Relaxed structures: bilayer SnPO3F

The layers stand free in vacuum.

One layer alone (2 F, 6 O, 2 P and 2 Sn atoms), relaxed in r2SCAN+rVV10:
12
Lattice="4.599 -0.0919 0 -3.6289 6.0905 0 0 0 25.92" pbc="T T F"
F -1.609 4.029 13.748
O 3.41 -0.064 13.975
Sn 0.386 1.365 14.67
P -1.037 5.047 14.784
O -2.261 5.676 15.447
O -0.252 4.167 15.739
O 3.861 1.076 16.468
O 1.854 2.586 16.759
P 3.078 1.956 17.424
Sn 0.872 4.365 17.537
O -0.703 3.027 18.231
F 2.504 0.939 18.46
